Relaxed structures from a DFT study of Al on Hf's site in a stack of monoclinic HfO2(010) between TiN(001) electrodes with 3.7 more O per nm²

They can include metastable forms and reference structures, such as a clean host or a free molecule. Learned potentials proposed many of the starting structures, and made any amorphous part.

A periodic cell (AlHf55N60O120Ti60), relaxed in r2SCAN:
296
Lattice="10.59 0 0 3.6134 10.0883 0 -0.6001 1.0899 30.2853" pbc="T T T"
N 8.739 0.359 0.069
N 4.659 1.215 0.112
N 11.126 2.065 0.108
N 7.008 2.894 0.112
N 2.919 3.755 0.083
N 9.382 4.548 0.136
N 11.781 6.221 0.086
N 7.644 7.095 0.099
N 3.507 7.977 0.076
N 10.002 8.754 0.146
N 5.894 9.663 0.11
N 5.289 5.441 0.167
N 6.708 0.793 2.127
N 2.592 1.641 2.121
N 9.073 2.47 2.123
N 4.957 3.313 2.128
N 11.446 4.153 2.127
N 3.223 5.851 2.126
N 9.697 6.659 2.126
N 5.585 7.541 2.114
N 12.057 8.348 2.119
N 3.833 10.05 2.116
Ti 8.764 0.36 2.174
Ti 4.653 1.198 2.193
Ti 11.125 2.059 2.172
Ti 7.015 2.905 2.197
Ti 2.899 3.747 2.183
Ti 9.388 4.562 2.195
N 7.327 4.995 2.156
Ti 5.283 5.433 2.206
Ti 11.758 6.24 2.194
Ti 7.639 7.1 2.2
Ti 3.522 7.965 2.187
Ti 10.003 8.764 2.2
N 7.954 9.2 2.15
Ti 5.891 9.637 2.185
N 8.761 0.37 4.281
Ti 6.71 0.787 4.283
N 4.649 1.213 4.281
Ti 2.588 1.639 4.278
N 11.127 2.054 4.279
Ti 9.078 2.463 4.262
N 7.018 2.89 4.289
Ti 4.957 3.312 4.257
N 2.905 3.74 4.274
Ti 11.445 4.15 4.296
N 9.386 4.566 4.286
Ti 7.328 4.981 4.307
N 5.273 5.419 4.286
Ti 3.221 5.845 4.275
N 11.751 6.256 4.281
Ti 9.691 6.666 4.275
N 7.638 7.094 4.275
Ti 5.585 7.531 4.251
N 3.526 7.946 4.276
Ti 12.056 8.362 4.26
N 10.006 8.773 4.287
Ti 7.955 9.203 4.299
N 5.894 9.623 4.272
Ti 3.833 10.049 4.294
Ti 8.764 0.367 6.388
N 6.706 0.785 6.438
Ti 4.646 1.23 6.369
N 2.59 1.633 6.431
Ti 0.534 2.066 6.384
N 9.078 2.464 6.44
Ti 7.02 2.878 6.378
N 4.957 3.314 6.41
Ti 2.906 3.754 6.363
N 11.445 4.164 6.44
Ti 9.392 4.546 6.374
N 7.327 4.973 6.443
Ti 5.268 5.412 6.361
N 3.214 5.852 6.432
Ti 11.748 6.267 6.366
N 9.69 6.662 6.43
Ti 7.63 7.08 6.352
N 5.584 7.517 6.4
Ti 3.522 7.943 6.365
N 12.056 8.358 6.429
Ti 10.012 8.768 6.376
N 7.955 9.201 6.431
Ti 5.896 9.607 6.36
N 3.839 10.039 6.434
N 8.765 0.36 8.448
N 2.91 3.76 8.414
N 7.624 7.074 8.386
N 3.528 7.955 8.429
N 5.904 9.618 8.441
N 4.639 1.218 8.454
N 0.559 2.063 8.483
N 7.013 2.854 8.459
N 9.408 4.537 8.483
N 5.266 5.418 8.457
N 11.722 6.288 8.474
N 9.993 8.759 8.47
Ti 6.74 0.847 8.598
Ti 2.561 1.582 8.567
Ti 11.505 4.231 8.64
Ti 7.294 4.895 8.606
Ti 3.245 5.938 8.64
Ti 9.627 6.609 8.591
Ti 5.692 7.495 8.649
Ti 7.976 9.244 8.579
Ti 3.814 9.96 8.605
Ti 9.176 2.476 8.719
Ti 4.845 3.337 8.675
Ti 11.96 8.342 8.732
O 2.371 1.487 10.547
O 4.769 3.314 10.488
O 1.256 4.223 10.549
O 7.303 4.507 10.501
O 3.197 6.324 10.504
O 9.235 6.643 10.463
O 5.797 7.577 10.451
O 8.167 9.328 10.518
O 6.997 0.931 10.563
O 9.43 2.245 10.594
O 11.702 8.547 10.609
O 3.599 9.802 10.551
Hf 0.785 2.461 11.493
Hf 6.383 2.736 11.459
Hf 4.202 7.987 11.504
Hf 9.768 8.341 11.483
Hf 12.41 10.443 11.646
Hf 7.095 10.486 11.911
Hf 8.079 5.61 12.006
Hf 2.619 5.154 12.116
O 5.064 1.503 12.536
O 10.248 1.383 12.791
O 4.191 6.425 12.77
O 9.586 6.789 12.841
O 5.639 9.156 12.767
O 10.986 9.277 12.933
O 7.664 1.711 12.983
O 1.146 3.865 13.016
O 6.522 4.099 12.974
O 9.116 4.271 13.042
O 2.977 8.987 12.966
O 8.346 9.148 13.045
O 2.298 1.601 13.136
O 12.201 6.473 13.2
O 6.877 6.604 13.21
O 3.644 4.036 13.451
Hf 4.417 10.391 14.046
Hf 9.722 10.535 14.027
Hf 5.242 5.36 14.105
Hf 10.606 5.403 14.051
Al 2.395 3.002 14.443
Hf 7.952 3.211 14.451
Hf 7.062 8.195 14.469
Hf 12.327 8.194 14.466
O 6.247 2.125 15.146
O 0.952 2.014 15.19
O 10.716 7.104 15.246
O 5.382 7.163 15.181
O 1.501 4.447 15.502
O 6.787 4.551 15.549
O 3.166 9.559 15.506
O 5.856 9.61 15.498
O 8.492 9.633 15.512
O 11.123 9.614 15.532
O 9.409 4.536 15.558
O 8.882 2.06 15.83
O 3.515 2.205 15.778
O 4.259 4.776 15.797
O 2.719 7.114 15.867
O 8.033 7.13 15.864
Hf 10.611 3.129 16.577
Hf 5.245 3.191 16.577
Hf 4.396 8.176 16.621
Hf 9.694 8.226 16.604
Hf 2.668 5.381 17.005
Hf 12.39 10.485 17.038
Hf 7.081 10.579 16.963
Hf 7.966 5.427 17.062
O 10.471 1.45 17.747
O 5.161 1.478 17.716
O 9.627 6.526 17.77
O 4.302 6.561 17.837
O 1.217 4.041 18.076
O 6.513 4.066 18.087
O 3.001 9.1 18.146
O 5.662 9.12 18.052
O 8.297 9.123 18.12
O 10.953 9.104 18.073
O 3.866 4.038 18.208
O 9.163 4.044 18.163
O 2.53 1.478 18.474
O 7.818 1.475 18.468
O 6.984 6.517 18.47
O 12.28 6.492 18.476
Hf 5.28 5.438 19.19
Hf 10.59 5.43 19.176
Hf 4.445 10.474 19.18
Hf 9.723 10.491 19.165
Hf 2.586 3.175 19.628
Hf 7.878 3.182 19.62
Hf 7.042 8.238 19.588
Hf 12.334 8.194 19.608
O 0.875 2.093 20.334
O 6.16 2.108 20.324
O 5.359 7.146 20.347
O 10.634 7.137 20.332
O 8.466 9.617 20.65
O 1.363 4.547 20.748
O 4.021 4.571 20.696
O 9.314 4.564 20.68
O 3.178 9.599 20.663
O 5.821 9.606 20.721
O 11.11 9.602 20.725
O 6.665 4.554 20.761
O 7.994 7.155 21.049
O 3.522 2.109 21.084
O 8.835 2.103 21.056
O 2.697 7.135 21.063
Hf 5.226 3.179 21.778
Hf 10.524 3.163 21.769
Hf 4.386 8.207 21.754
Hf 9.684 8.217 21.754
Hf 2.626 5.424 22.208
Hf 7.931 5.47 22.204
Hf 7.072 10.475 22.198
Hf 12.379 10.487 22.194
O -0.132 1.479 22.971
O 5.13 1.504 22.969
O 4.304 6.517 22.966
O 9.61 6.535 22.964
O 5.637 9.07 23.248
O 1.199 4.013 23.29
O 3.83 4.033 23.305
O 6.479 4.051 23.311
O 9.154 4.082 23.317
O 2.988 9.096 23.282
O 8.289 9.101 23.253
O 10.952 9.087 23.256
O 7.793 1.518 23.582
O 1.623 6.507 23.59
O 6.945 6.516 23.629
O 2.489 1.42 23.674
Hf 9.762 10.474 24.305
Hf 5.27 5.442 24.355
Hf 10.589 5.422 24.365
Hf 4.411 10.405 24.362
Hf 2.609 3.111 24.788
Hf 7.924 3.216 24.777
Hf 7.091 8.237 24.8
Hf 12.368 8.187 24.787
O 5.484 7.017 25.646
O 10.764 7.113 25.64
O 6.415 1.944 25.703
O 8.573 9.536 25.725
O 1.049 1.822 25.827
O 3.998 4.474 25.778
O 3.237 9.341 25.792
O 11.191 9.688 25.831
O 1.352 4.347 25.896
O 9.365 4.578 25.861
O 5.803 9.517 25.85
O 9.035 2.107 26.035
O 2.782 6.813 25.983
O 8.2 7.091 26.022
O 6.694 4.453 26.052
O 3.656 2.034 26.278
Hf 4.256 8.006 26.848
Hf 9.766 8.36 26.823
Hf 5.222 3.15 26.939
Hf 10.5 3.152 27.18
Hf 8.109 5.581 27.338
Hf 7.931 1.05 27.373
Hf 2.552 5.271 27.366
Hf 5.95 10.888 27.373
O 9.859 1.27 28.244
O 11.208 5.054 28.224
O 6.335 2.029 28.285
O 1.704 2.58 28.269
O 8.721 3.783 28.28
O 4.141 4.279 28.317
O 5.027 9.118 28.337
O 11.074 9.366 28.299
O 6.517 6.019 28.381
O 3.071 6.976 28.369
O 9.109 7.234 28.364
O 7.53 10.346 28.385
Ti 10.943 5.262 30.11
Ti 3.14 11.124 30.135
Ti 6.618 6.106 30.19
Ti 5.021 8.71 30.245
Ti 11.399 9.374 30.237
Ti 7.46 10.276 30.19
Ti 6.138 1.931 30.275
Ti 1.954 2.671 30.252
Ti 8.5 3.642 30.25
Ti 4.335 4.358 30.282
Ti 2.685 6.997 30.261
Ti 9.061 7.666 30.257

A periodic cell (AlHf55N60O120Ti60), relaxed in HSE06:
296
Lattice="10.59 0 0 3.6134 10.0883 0 -0.6001 1.0899 30.2853" pbc="T T T"
Ti 6.753 0.859 0.022
Ti 2.539 1.56 0.001
Ti 4.92 3.253 0.029
Ti 3.302 5.92 0.004
N 8.733 0.362 0.115
N 4.66 1.217 0.148
N 11.127 2.062 0.143
N 7.008 2.888 0.148
N 2.927 3.75 0.123
N 11.781 6.224 0.116
N 7.643 7.095 0.128
N 3.506 7.976 0.106
N 5.888 9.66 0.147
N 9.387 4.547 0.172
N 5.288 5.443 0.196
N 10.003 8.749 0.176
N 6.709 0.793 2.129
N 2.591 1.638 2.122
N 9.075 2.473 2.125
N 4.957 3.313 2.131
N 11.451 4.153 2.124
N 3.224 5.852 2.127
N 9.698 6.654 2.127
N 5.585 7.542 2.116
N 12.055 8.344 2.12
N 3.828 10.048 2.118
Ti 8.765 0.356 2.212
Ti 4.653 1.193 2.225
Ti 11.123 2.058 2.208
Ti 7.02 2.91 2.229
Ti 2.898 3.749 2.216
Ti 9.396 4.568 2.23
N 7.327 4.995 2.159
Ti 5.28 5.439 2.233
Ti 11.763 6.237 2.227
Ti 7.641 7.099 2.227
Ti 3.516 7.965 2.219
Ti 10.009 8.754 2.23
N 7.957 9.198 2.156
Ti 5.883 9.63 2.218
N 8.76 0.37 4.281
Ti 6.705 0.787 4.282
N 4.65 1.212 4.281
Ti 2.594 1.636 4.275
N 11.129 2.052 4.279
Ti 9.075 2.46 4.262
N 7.018 2.888 4.289
Ti 4.958 3.306 4.259
N 2.908 3.737 4.275
Ti 11.448 4.143 4.289
N 9.386 4.565 4.286
Ti 7.321 4.978 4.301
N 5.275 5.417 4.286
Ti 3.231 5.839 4.272
N 11.751 6.255 4.282
Ti 9.681 6.671 4.274
N 7.637 7.093 4.275
Ti 5.593 7.531 4.254
N 3.527 7.944 4.277
Ti 12.052 8.367 4.262
N 10.004 8.774 4.288
Ti 7.955 9.206 4.297
N 5.895 9.622 4.272
Ti 3.837 10.051 4.291
Ti 4.647 1.233 6.336
Ti 0.534 2.068 6.346
Ti 7.028 2.884 6.343
Ti 2.901 3.763 6.332
Ti 9.4 4.544 6.34
Ti 5.265 5.411 6.334
Ti 11.746 6.267 6.332
Ti 7.632 7.07 6.325
Ti 3.514 7.932 6.33
Ti 10.015 8.763 6.343
Ti 5.89 9.599 6.328
Ti 8.768 0.365 6.352
N 6.708 0.786 6.435
N 2.59 1.629 6.427
N 9.083 2.463 6.436
N 4.955 3.314 6.403
N 11.447 4.165 6.436
N 7.327 4.97 6.439
N 3.213 5.854 6.43
N 9.69 6.659 6.427
N 5.584 7.515 6.396
N 12.052 8.356 6.429
N 7.955 9.199 6.426
N 3.837 10.034 6.43
N 8.764 0.36 8.412
N 4.639 1.213 8.415
N 0.565 2.057 8.436
N 7.02 2.855 8.418
N 2.909 3.762 8.382
N 5.269 5.416 8.428
N 11.722 6.285 8.444
N 7.625 7.068 8.357
N 3.524 7.954 8.392
N 9.986 8.763 8.43
N 5.904 9.621 8.406
Ti 2.548 1.563 8.538
N 9.41 4.536 8.451
Ti 7.99 9.256 8.546
Ti 6.755 0.864 8.565
Ti 4.831 3.337 8.627
Ti 11.52 4.243 8.614
Ti 7.29 4.881 8.581
Ti 3.247 5.952 8.617
Ti 9.614 6.595 8.564
Ti 5.704 7.493 8.605
Ti 3.802 9.94 8.573
Ti 9.195 2.479 8.684
Ti 11.943 8.338 8.689
O 4.779 3.291 10.432
O 9.234 6.644 10.432
O 5.785 7.595 10.401
O 7.012 0.966 10.518
O 2.361 1.474 10.513
O 9.461 2.237 10.547
O 1.263 4.215 10.511
O 7.308 4.501 10.475
O 3.194 6.328 10.477
O 8.179 9.336 10.488
O 3.581 9.774 10.507
O 11.675 8.559 10.564
Hf 6.373 2.739 11.439
Hf 0.796 2.465 11.474
Hf 4.211 7.986 11.48
Hf 9.766 8.335 11.459
Hf 12.411 10.443 11.604
Hf 7.097 10.484 11.883
Hf 8.076 5.607 11.986
Hf 2.614 5.165 12.097
O 5.065 1.497 12.511
O 10.253 1.369 12.748
O 4.191 6.417 12.742
O 5.641 9.166 12.747
O 9.582 6.783 12.814
O 2.977 8.985 12.943
O 10.983 9.283 12.903
O 7.659 1.715 12.961
O 1.141 3.881 12.988
O 6.52 4.107 12.957
O 9.107 4.279 13.04
O 8.341 9.152 13.026
O 2.293 1.61 13.104
O 12.196 6.475 13.189
O 6.877 6.605 13.195
O 3.634 4.046 13.435
Hf 10.602 5.408 14.041
Hf 4.417 10.398 14.026
Hf 9.723 10.536 14.008
Hf 5.238 5.365 14.093
Al 2.395 3.007 14.429
Hf 7.944 3.211 14.438
Hf 12.326 8.197 14.448
Hf 7.061 8.193 14.455
O 6.244 2.125 15.13
O 0.948 2.022 15.164
O 10.712 7.112 15.228
O 5.379 7.167 15.165
O 1.496 4.446 15.494
O 6.783 4.546 15.543
O 3.166 9.557 15.489
O 5.855 9.608 15.485
O 8.491 9.628 15.498
O 11.123 9.612 15.518
O 9.405 4.533 15.552
O 8.882 2.065 15.823
O 3.513 2.205 15.77
O 4.256 4.772 15.786
O 2.716 7.121 15.861
O 8.03 7.134 15.86
Hf 10.611 3.129 16.567
Hf 5.242 3.191 16.571
Hf 4.392 8.177 16.613
Hf 9.692 8.226 16.597
Hf 2.671 5.386 16.997
Hf 12.391 10.489 17.028
Hf 7.082 10.578 16.955
Hf 7.967 5.429 17.056
O 10.472 1.448 17.736
O 5.158 1.477 17.709
O 9.626 6.525 17.762
O 4.302 6.56 17.827
O 5.661 9.126 18.046
O 1.216 4.047 18.071
O 6.512 4.072 18.084
O 3 9.107 18.141
O 8.297 9.13 18.118
O 10.952 9.112 18.066
O 3.864 4.046 18.207
O 9.161 4.053 18.165
O 2.529 1.477 18.472
O 7.817 1.474 18.469
O 6.983 6.515 18.473
O 12.278 6.491 18.478
Hf 5.28 5.442 19.191
Hf 10.591 5.433 19.177
Hf 4.447 10.478 19.179
Hf 9.725 10.495 19.166
Hf 2.585 3.173 19.628
Hf 7.877 3.181 19.622
Hf 7.041 8.236 19.589
Hf 12.333 8.194 19.607
O 0.876 2.097 20.334
O 6.162 2.11 20.325
O 5.359 7.15 20.345
O 10.636 7.141 20.331
O 4.022 4.565 20.7
O 9.316 4.559 20.687
O 3.179 9.595 20.663
O 5.822 9.602 20.725
O 8.467 9.61 20.652
O 11.112 9.597 20.73
O 1.365 4.541 20.755
O 6.667 4.548 20.768
O 3.525 2.111 21.091
O 8.836 2.107 21.067
O 2.698 7.138 21.07
O 7.995 7.157 21.058
Hf 5.225 3.177 21.787
Hf 10.525 3.161 21.779
Hf 4.385 8.207 21.761
Hf 9.683 8.215 21.763
Hf 2.629 5.427 22.216
Hf 7.935 5.47 22.213
Hf 7.076 10.478 22.205
Hf 12.382 10.491 22.202
O -0.131 1.477 22.978
O 5.133 1.501 22.977
O 4.306 6.516 22.97
O 9.613 6.531 22.971
O 1.199 4.018 23.304
O 3.832 4.04 23.32
O 6.481 4.055 23.325
O 9.155 4.087 23.336
O 2.99 9.101 23.289
O 5.639 9.078 23.256
O 8.29 9.107 23.264
O 10.953 9.095 23.265
O 7.798 1.516 23.607
O 1.626 6.503 23.609
O 6.947 6.513 23.648
O 2.493 1.421 23.691
Hf 9.765 10.476 24.323
Hf 5.27 5.444 24.368
Hf 10.59 5.423 24.385
Hf 4.418 10.407 24.377
Hf 2.607 3.112 24.809
Hf 7.926 3.215 24.8
Hf 7.092 8.234 24.813
Hf 12.368 8.185 24.797
O 10.762 7.118 25.649
O 6.418 1.941 25.731
O 5.479 7.019 25.66
O 8.578 9.529 25.736
O 1.054 1.82 25.849
O 4.002 4.473 25.797
O 3.241 9.336 25.794
O 1.353 4.343 25.924
O 9.365 4.582 25.885
O 5.801 9.511 25.868
O 11.186 9.68 25.855
O 2.778 6.824 26.013
O 9.03 2.121 26.077
O 6.693 4.448 26.074
O 8.195 7.1 26.056
O 3.656 2.043 26.303
Hf 9.764 8.355 26.843
Hf 4.255 8.011 26.868
Hf 5.221 3.156 26.967
Hf 10.499 3.151 27.223
Hf 7.92 1.048 27.396
Hf 2.552 5.277 27.391
Hf 8.103 5.583 27.366
Hf 5.963 10.884 27.393
O 9.829 1.275 28.29
O 6.344 2.043 28.318
O 1.688 2.545 28.311
O 8.738 3.808 28.323
O 4.13 4.271 28.347
O 11.233 5.042 28.269
O 11.065 9.373 28.332
O 6.528 5.999 28.433
O 3.075 6.974 28.401
O 9.113 7.231 28.392
O 5.023 9.121 28.362
O 7.524 10.361 28.435
Ti 10.962 5.264 30.158
Ti 6.605 6.104 30.237
Ti 7.477 10.274 30.234
Ti 3.122 11.117 30.172
Ti 8.516 3.66 30.282
Ti 9.056 7.65 30.281
Ti 5.027 8.724 30.27
Ti 11.383 9.357 30.264
